Relaxed surfaces of Lu3CuGeS7 (P63)

Miller indices refer to the conventional cell with roughly a = 9.6 Å, c = 5.9 Å. A slab's termination, or an adsorbate's site, needn't be the most stable one. Unless it was free, the lattice is the bulk crystal's, which may come from another functional.

A (10-11) slab (6 Cu, 6 Ge, 18 Lu and 42 S atoms), relaxed in r2SCAN with the first 28 atoms held:
72
Lattice="9.5959 0 0 4.7979 10.2142 0 0 0 29.9258" pbc="T T F"
Lu 9.918 2.72 12.155
S 11.401 8.148 12.452
S 7.612 7.896 12.632
S 4.798 10.154 12.642
Cu 9.596 7.244 13.335
S 4.798 3.92 13.447
Lu 12.35 5.892 13.538
Lu 7.163 5.438 13.862
S 7.983 2.499 14.196
Lu 12.028 10.054 14.213
S 4.619 0.424 14.322
S 1.827 2.197 14.412
S 9.775 5.352 14.45
S 5.012 7.136 14.532
Lu 6.841 9.601 14.537
Ge 9.596 2.106 15.673
Cu 9.596 8.971 15.751
Lu 4.476 2.558 15.92
S 14.18 10.138 16.036
S 11.58 8.095 16.14
S 2.971 4.863 16.156
S 7.791 7.842 16.32
S 6.411 4.561 16.372
Ge 4.798 6.086 16.478
Lu 9.918 6.173 16.986
S 6.603 1.387 17.284
S 2.814 1.135 17.464
S 9.596 3.393 17.474
S 2.234 4.715 7.847
S 7.566 4.271 7.947
Cu 9.725 4.194 8.326
S 4.703 0.648 8.464
Lu 2.837 2.434 9.034
Lu 6.926 1.91 9.141
S 12.674 9.274 9.289
S 9.74 2.177 9.447
S 9.442 7.139 9.375
S 6.678 8.938 9.457
Lu 11.976 6.625 9.671
S 5.02 3.738 9.843
Lu 6.989 6.129 9.795
Ge 4.82 8.959 10.666
Lu 9.188 9.378 10.788
Cu 9.61 5.563 10.945
S 4.658 6.75 11.086
S 11.573 4.624 11.386
S 2.913 1.383 11.48
S 7.836 4.39 11.544
S 6.37 1.062 11.604
Ge 4.78 2.591 11.722
Cu 4.788 0.388 18.09
S 4.802 7.521 18.154
Lu 12.379 9.463 18.448
Lu 7.163 8.856 18.875
S 9.846 8.559 18.956
Lu 7.331 3.204 19.1
S 8.009 5.876 19.085
S 0.247 0.328 19.433
S 11.464 5.415 19.381
Lu 1.842 2.568 19.487
S 4.765 3.885 19.507
Lu 4.343 6.301 20.354
Cu 4.731 1.939 20.479
S 6.773 1.107 20.707
Ge 9.59 5.556 20.667
S 9.317 3.381 21.05
S 3.1 0.619 21.086
S 12.546 8.287 21.14
S 6.285 7.776 21.233
Lu 10.056 9.301 21.353
Ge 4.882 9.614 21.636
S 9.604 6.883 22.372

A (10-10) slab (4 Cu, 4 Ge, 12 Lu and 28 S atoms), relaxed in r2SCAN:
48
Lattice="5.9388 0 0 0 9.5959 0 0 0 31.4476" pbc="T T F"
S 4.543 1.684 7.67
S 4.592 7.576 8.017
Ge 5.426 9.561 8.697
S 1.696 9.525 8.754
Lu 5.675 5.234 8.941
S 3.135 4.856 9.17
Lu 3.006 2.116 9.803
S 0.433 2.998 10.284
Lu 2.929 7.616 10.283
S 4.525 0.111 10.788
S 0.393 6.763 10.802
Cu 3.442 4.772 11.387
Cu 0.64 4.729 11.63
S 1.508 9.342 12.375
S 3.394 2.811 12.456
Lu 5.916 1.995 12.746
S 3.363 6.527 12.755
Lu 5.869 7.196 13.433
S 0.389 4.574 13.801
Ge 2.483 9.588 14.347
S 4.694 9.591 14.353
Lu 2.954 4.447 14.527
S 1.503 1.824 15.121
S 1.509 7.983 15.548
S 4.478 6.411 15.899
S 4.472 2.974 16.327
Lu 5.923 0.351 16.92
S 1.724 4.803 17.095
Ge 5.453 4.806 17.1
S 3.358 0.224 17.647
Lu 2.899 7.197 18.014
Lu 2.947 2.803 18.702
S 0.393 7.867 18.693
S 0.424 1.987 18.991
S 4.478 5.052 19.073
Cu 3.609 0.069 19.818
Cu 0.472 0.026 20.061
S 3.363 7.63 20.646
S 1.556 4.687 20.66
S 3.403 1.8 21.164
Lu 5.898 6.778 21.164
Lu 0.036 2.682 21.644
S 0.165 9.538 22.278
Lu 2.705 9.16 22.507
S 4.665 4.869 22.693
Ge 2.457 4.833 22.75
S 1.622 6.818 23.43
S 1.573 3.114 23.778

A (11-22) slab (10 Cu, 10 Ge, 30 Lu and 70 S atoms), relaxed in r2SCAN with the first 48 atoms held:
120
Lattice="11.2849 0 0 0 16.6205 0 0 0 28.2843" pbc="T T F"
Lu 2.93 7.092 11.9
S 5.656 7.526 12.015
Lu 8.298 1.776 12.07
S 9 7.061 12.139
Lu 2.599 14.844 12.105
S 10.934 0.784 12.241
S 3.206 0.939 12.233
Lu 7.968 9.529 12.274
S 5.588 11.08 12.313
S 11.23 13.85 12.313
S 8.142 15.682 12.67
S 2.348 9.559 12.764
Ge 0.343 2.77 12.955
S 9.745 3.949 12.977
Ge 5.986 5.54 12.955
S 3.92 4.733 13.089
Lu 6.504 13.626 13.18
Lu 0.314 11.305 13.519
S 0.965 6.123 13.62
S 8.59 11.888 13.691
S 6.303 2.188 13.808
S 2.765 12.672 13.804
Cu 6.557 0 13.878
Cu 0.914 8.31 13.878
Lu 10.135 15.402 14.425
S 1.576 15.836 14.54
Lu 9.804 6.534 14.63
Lu 4.218 10.086 14.595
S 4.92 15.372 14.664
Lu 3.888 1.219 14.799
S 1.508 2.77 14.837
S 7.151 5.54 14.837
S 6.854 9.094 14.766
S 10.411 9.249 14.758
S 4.063 7.371 15.195
S 9.553 1.249 15.289
Ge 7.548 11.08 15.48
S 5.665 12.259 15.502
Ge 1.906 13.85 15.48
S 11.125 13.043 15.614
Lu 2.424 5.316 15.705
Lu 7.519 2.995 16.044
S 8.17 14.433 16.145
S 4.51 3.578 16.216
S 9.97 4.362 16.329
S 2.223 10.498 16.333
Cu 8.12 0 16.403
Cu 2.477 8.31 16.403
S 5.513 15.465 7.735
S 10.793 9.526 7.778
Cu 3.934 0.157 8.626
S 8.747 5.946 8.629
Cu 9.43 8.007 8.631
S 5.605 11.771 8.601
S 2.937 2.066 8.718
S 11.102 12.79 8.668
Lu 3.991 13.779 8.855
Lu 9.168 11.07 9.012
S 9.789 16.035 9.443
S 2.141 15.587 9.483
S 4.065 5.487 9.6
S 7.591 9.036 9.577
S 9.682 2.775 9.654
S 3.795 8.877 9.675
Lu 1.237 9.723 9.741
Lu 6.437 6.487 9.758
Lu 7.174 15.548 9.764
Lu 0.586 1.394 9.852
S 0.912 7.117 10.128
S 6.438 1.354 10.202
Ge 4.516 10.879 10.29
Ge 10.221 14.003 10.25
S 2.591 12.073 10.365
S 8.155 13.102 10.466
Lu 10.307 5.137 10.628
Lu 4.256 3.168 10.815
S 1.376 3.644 11.181
S 5.067 14.474 11.158
Cu 5.004 0.107 11.317
S 6.873 4.346 11.3
Cu 10.69 8.186 11.331
S 10.414 10.41 11.288
S 0.712 7.03 16.876
S 6.115 0.834 16.971
Lu 6.042 6.994 16.96
S 8.783 7.54 17.099
Lu 11.25 1.963 17.174
S 8.821 11.177 17.269
S 3.184 13.717 17.279
Lu 5.82 14.73 17.309
S 2.615 0.873 17.394
Lu 11.033 9.431 17.462
S 11.273 15.716 18.03
Ge 3.584 2.793 18.12
Ge 9.183 5.555 18.104
S 1.602 3.875 18.22
S 7.103 4.803 18.197
S 5.612 9.344 18.177
Lu 9.61 13.676 18.224
S 3.95 6.184 18.446
S 0.337 11.881 18.719
S 9.073 2.137 18.802
Lu 3.035 11.318 18.754
Cu 9.444 16.613 18.841
Cu 3.794 8.361 18.874
S 5.558 12.499 19.082
Lu 2.311 15.267 19.117
Lu 1.503 6.436 19.187
Lu 6.722 1.071 19.387
Lu 7.488 10.636 19.394
S 7.791 15.271 19.404
S 1.869 9.034 19.709
S 4.678 15.88 19.764
S 4.734 2.75 19.944
S 10.37 5.631 19.917
S 9.626 9.175 19.896
Ge 10.602 11.081 20.633
S 8.852 12.546 20.646
S 2.657 13.231 20.705
Ge 4.943 13.842 20.989

A (10-12) slab (8 Cu, 8 Ge, 24 Lu and 56 S atoms), relaxed in r2SCAN with the first 41 atoms held:
96
Lattice="9.5959 0 0 0 17.6497 0 0 0 26.1453" pbc="T T F"
Lu 2.044 11.957 11.095
S 4.619 13.014 11.173
S 4.798 16.616 11.289
S 7.769 6.957 11.356
S 1.805 3.305 11.489
S 1.613 6.608 11.481
S 7.612 3.013 11.593
S 7.983 15.044 11.62
S 1.827 14.694 11.745
Lu 2.754 0.838 11.915
Ge 0 8.045 12.001
Lu 7.163 0.312 12.103
Cu 0 2.194 12.091
Cu 4.798 11.019 12.091
S 4.798 5.182 12.221
S 6.782 10.07 12.225
S 2.993 9.778 12.329
Lu 5.12 7.99 12.513
S 0.179 0.069 12.645
S 9.382 12.064 12.685
Ge 0 14.261 12.933
S 5.012 1.762 13.212
Lu 4.476 14.629 13.294
Lu 2.432 4.657 13.704
Lu 6.841 4.132 13.892
S 9.417 5.188 13.969
S 0 8.79 14.085
S 2.971 16.781 14.152
S 6.603 13.129 14.285
S 6.411 16.432 14.277
S 3.185 7.218 14.416
S 2.814 12.837 14.389
S 6.625 6.869 14.541
Lu 7.552 10.661 14.712
Ge 4.798 0.22 14.797
Cu 0 3.193 14.887
Lu 2.365 10.136 14.899
Cu 4.798 12.018 14.887
S 1.984 2.244 15.021
S 0 15.006 15.017
S 7.791 1.952 15.125
S 5.189 0.245 7.639
S 9.414 3.12 8.193
S 9.523 7.141 8.341
S 3.046 14.92 8.429
S 6.677 11.044 8.583
Lu 4.599 12.802 8.582
S 6.492 14.572 8.584
S 2.819 10.813 8.723
Lu 6.871 2.061 8.8
S 6.629 4.815 8.778
S 3.037 5.265 8.76
Lu 2.299 2.731 8.932
Ge 4.894 16.132 8.962
Cu 4.813 9.951 9.108
Cu 9.595 1.172 9.228
S 0.126 13.019 9.316
Lu 2.201 8.18 9.423
Lu 7.546 8.664 9.399
S 1.95 0.202 9.494
S 7.923 17.498 9.612
S 4.936 7.881 9.822
Lu 0.371 15.574 9.766
Ge 4.801 4.654 10.019
Lu 9.181 5.084 10.014
S 4.616 2.399 10.069
S 0.194 9.698 10.506
Lu 7.548 12.543 10.662
S 5.037 9.818 15.128
Lu 0.376 0.159 15.287
S 4.6 4.327 15.56
Ge 4.794 6.554 15.834
S 0.195 11.578 15.986
Lu 9.147 6.57 16.171
Lu 7.092 14.387 16.482
Lu 2.179 13.81 16.735
S 4.863 1.124 16.94
S 4.581 14.891 16.858
S 1.731 5.304 17.054
S 1.574 8.483 17.143
Lu 2.75 2.982 17.232
S 7.728 8.727 17.326
Ge 9.574 9.858 17.296
S 7.579 4.758 17.393
S 1.893 16.637 17.387
Cu 4.821 12.83 17.545
Lu 7.509 2.174 17.554
Lu 5.21 9.955 17.625
S 6.848 11.957 17.592
S 7.765 16.957 17.559
Cu 0.046 4.073 17.689
S 3.09 11.491 17.805
S 4.794 7.33 17.858
S 0.456 1.959 18.193
Ge 0.022 16.041 18.171
S 9.444 13.957 18.47
